Relaxed structures: Pbcn W2C(010) on P63/mmc Mg(10-10)

2 cells of W2C(010) on 3 of Mg(10-10), with [001] along [0001]; the film is strained by +0.8% and +0.2% in the plane and −0.5% along its normal. The learned potential PET-MAD placed the film on the substrate, for up to three pairs of terminations. DFT then relaxed up to 6 Å on each side of the interface, with the rest of the substrate held and the rest of the film rigid, and the same atoms of each slab alone.

The interface (16 C, 30 Mg and 32 W atoms), relaxed in r2SCAN+rVV10:
78
Lattice="0 5.2365 0 -9.4253 0 0 0 0 38.4" pbc="T T F"
Mg -6.287 3.925 7.164
Mg -3.146 3.925 7.164
Mg -0.004 3.925 7.164
Mg -7.858 1.307 7.928
Mg -4.717 1.307 7.928
Mg -1.575 1.307 7.928
Mg -7.857 3.926 9.854
Mg -4.716 3.926 9.854
Mg -1.574 3.926 9.854
Mg -6.285 1.31 10.706
Mg -3.144 1.31 10.706
Mg -0.002 1.31 10.706
Mg -6.284 3.927 12.56
Mg -3.142 3.927 12.56
Mg 0 3.927 12.56
Mg -7.854 1.309 13.467
Mg -4.713 1.309 13.467
Mg -1.571 1.309 13.467
Mg -7.865 3.916 15.316
Mg -4.711 3.928 15.298
Mg -1.562 3.939 15.414
Mg -3.204 1.361 16.136
Mg -9.335 1.272 16.169
Mg -6.268 1.293 16.23
Mg -6.303 3.903 17.946
Mg -3.275 4.137 18.139
Mg -9.347 3.664 18.264
Mg -1.593 1.204 18.55
Mg -7.801 0.862 19.101
Mg -4.633 1.811 19.09
C -6.189 1.346 20.547
C -1.442 1.383 20.625
W -2.455 3.13 20.714
W -7.196 3.152 20.674
W -5.179 4.775 20.652
W -0.458 4.854 20.779
C -8.515 3.978 22.105
C -3.827 3.977 22.072
W -7.33 0.491 22.168
W -2.644 0.484 22.166
W -5.016 2.224 22.154
W -0.294 2.25 22.189
W -7.31 3.101 23.619
W -2.61 3.095 23.619
W -5.036 4.854 23.606
W -0.319 4.867 23.638
C -8.521 1.362 23.664
C -3.829 1.362 23.657
W -7.375 0.465 25.166
W -2.67 0.468 25.162
W -4.973 2.253 25.162
W -0.255 2.26 25.169
C -6.17 3.98 25.185
C -1.468 3.978 25.185
C -6.175 1.361 26.644
C -1.462 1.361 26.644
W -7.389 3.092 26.667
W -2.677 3.092 26.667
W -4.961 4.865 26.668
W -0.248 4.865 26.668
W -7.324 0.481 28.18
W -2.611 0.481 28.18
W -5.026 2.243 28.179
W -0.313 2.243 28.179
C -8.532 3.981 28.184
C -3.819 3.981 28.184
C -8.533 1.361 29.703
C -3.82 1.361 29.703
W -7.342 3.083 29.687
W -2.629 3.083 29.687
W -5.008 4.871 29.691
W -0.295 4.871 29.691
W -7.157 0.45 31.029
W -2.444 0.45 31.029
W -5.198 2.267 31.029
W -0.485 2.267 31.029
C -6.176 3.978 31.309
C -1.463 3.978 31.309

The strained slab of Pbcn W2C(010) alone (16 C and 32 W atoms), relaxed in r2SCAN+rVV10:
48
Lattice="0 5.2365 0 -9.4253 0 0 0 0 24" pbc="T T F"
C -6.166 1.362 6.574
C -1.453 1.362 6.574
W -7.1 3.105 6.832
W -2.387 3.105 6.832
W -5.231 4.857 6.831
W -0.518 4.857 6.831
C -8.522 3.981 8.15
C -3.809 3.981 8.15
W -7.287 0.442 8.262
W -2.575 0.442 8.262
W -5.043 2.283 8.261
W -0.33 2.283 8.261
C -8.522 1.363 9.714
C -3.809 1.363 9.714
W -7.318 3.087 9.712
W -2.605 3.087 9.712
W -5.013 4.875 9.712
W -0.3 4.875 9.712
W -7.369 0.475 11.246
W -2.656 0.475 11.246
W -4.961 2.251 11.246
W -0.248 2.251 11.246
C -6.165 3.981 11.267
C -1.453 3.981 11.267
C -6.165 1.363 12.727
C -1.452 1.363 12.727
W -7.38 3.094 12.751
W -2.667 3.094 12.751
W -4.951 4.867 12.752
W -0.239 4.867 12.752
W -7.314 0.483 14.263
W -2.601 0.483 14.263
W -5.016 2.245 14.262
W -0.303 2.245 14.262
C -8.522 3.983 14.268
C -3.81 3.983 14.268
C -8.523 1.363 15.786
C -3.811 1.363 15.786
W -7.332 3.085 15.771
W -2.62 3.085 15.771
W -4.998 4.873 15.774
W -0.286 4.873 15.774
W -7.147 0.452 17.113
W -2.435 0.452 17.113
W -5.188 2.269 17.112
W -0.476 2.269 17.112
C -6.166 3.98 17.392
C -1.454 3.98 17.392

The interface (16 C, 30 Mg and 32 W atoms), relaxed in r2SCAN+rVV10:
78
Lattice="0 5.2365 0 -9.4253 0 0 0 0 38.4" pbc="T T F"
Mg -6.287 3.925 7.143
Mg -3.146 3.925 7.143
Mg -0.004 3.925 7.143
Mg -7.858 1.307 7.906
Mg -4.717 1.307 7.906
Mg -1.575 1.307 7.906
Mg -7.857 3.926 9.833
Mg -4.716 3.926 9.833
Mg -1.574 3.926 9.833
Mg -6.285 1.31 10.685
Mg -3.144 1.31 10.685
Mg -0.002 1.31 10.685
Mg -6.284 3.927 12.539
Mg -3.142 3.927 12.539
Mg 0 3.927 12.539
Mg -7.854 1.309 13.446
Mg -4.713 1.309 13.446
Mg -1.571 1.309 13.446
Mg -4.564 3.905 15.148
Mg -7.786 3.851 15.205
Mg -1.524 4.081 15.58
Mg -6.31 1.127 16.116
Mg -0.084 1.559 16.246
Mg -3.25 1.286 16.429
Mg -5.577 3.434 17.781
Mg -8.173 4.825 17.913
Mg -1.196 0.384 19
Mg -3 2.982 19.036
Mg -5.409 0.71 19.119
Mg -8.115 2.34 19.114
C -6.756 1.592 20.63
C -2.048 1.647 20.592
W -5.513 3.258 20.785
W -8.01 5.172 20.816
W -3.272 0.009 20.9
W -0.812 3.272 20.88
W -0.793 0.753 22.139
W -3.299 2.51 22.142
C -6.744 4.221 22.117
W -5.54 0.732 22.166
W -7.967 2.486 22.163
C -2.038 4.245 22.17
C -9.109 1.61 23.701
C -4.401 1.625 23.703
W -0.924 3.349 23.749
W -5.632 3.366 23.727
W -7.877 5.098 23.725
W -3.16 5.127 23.754
W -5.617 0.746 25.195
W -0.893 0.745 25.196
W -7.892 2.487 25.194
W -3.188 2.491 25.198
C -9.109 4.23 25.181
C -4.401 4.24 25.182
C -6.753 1.617 26.742
C -2.041 1.617 26.742
W -5.532 3.357 26.744
W -0.819 3.357 26.744
W -7.974 5.112 26.742
W -3.261 5.112 26.742
W -5.533 0.751 28.202
W -0.821 0.751 28.202
W -7.976 2.481 28.201
W -3.263 2.481 28.201
C -6.753 4.234 28.213
C -2.04 4.234 28.213
C -9.111 1.614 29.783
C -4.399 1.614 29.783
W -5.674 3.329 29.802
W -0.962 3.329 29.802
W -7.836 5.137 29.8
W -3.124 5.137 29.8
W -5.65 0.573 31.008
W -0.937 0.573 31.008
W -7.866 2.659 31.009
W -3.153 2.659 31.009
C -9.108 4.237 31.341
C -4.396 4.237 31.341

The strained slab of Pbcn W2C(010) alone (16 C and 32 W atoms), relaxed in r2SCAN+rVV10:
48
Lattice="0 5.2365 0 -9.4253 0 0 0 0 24" pbc="T T F"
C -6.75 1.616 6.63
C -2.038 1.616 6.63
W -8.009 0.037 6.958
W -3.296 0.037 6.958
W -5.491 3.195 6.958
W -0.778 3.195 6.958
W -5.485 0.723 8.152
W -0.772 0.723 8.152
W -8.015 2.509 8.152
W -3.302 2.509 8.152
C -6.75 4.234 8.151
C -2.038 4.234 8.151
C -9.106 1.616 9.724
C -4.394 1.616 9.724
W -5.641 3.382 9.765
W -0.929 3.382 9.765
W -7.859 5.086 9.765
W -3.146 5.086 9.765
W -5.603 0.754 11.231
W -0.89 0.754 11.231
W -7.897 2.478 11.23
W -3.185 2.478 11.23
C -9.107 4.234 11.217
C -4.394 4.234 11.217
C -6.75 1.617 12.772
C -2.037 1.617 12.772
W -5.529 3.357 12.774
W -0.816 3.357 12.774
W -7.97 5.112 12.773
W -3.258 5.112 12.773
W -5.53 0.751 14.232
W -0.817 0.751 14.232
W -7.972 2.481 14.232
W -3.26 2.481 14.232
C -6.75 4.233 14.243
C -2.037 4.233 14.243
C -9.108 1.614 15.814
C -4.395 1.614 15.814
W -5.671 3.328 15.833
W -0.958 3.328 15.833
W -7.833 5.137 15.83
W -3.12 5.137 15.83
W -5.647 0.572 17.038
W -0.934 0.572 17.038
W -7.862 2.658 17.04
W -3.15 2.658 17.04
C -9.105 4.237 17.371
C -4.393 4.237 17.371
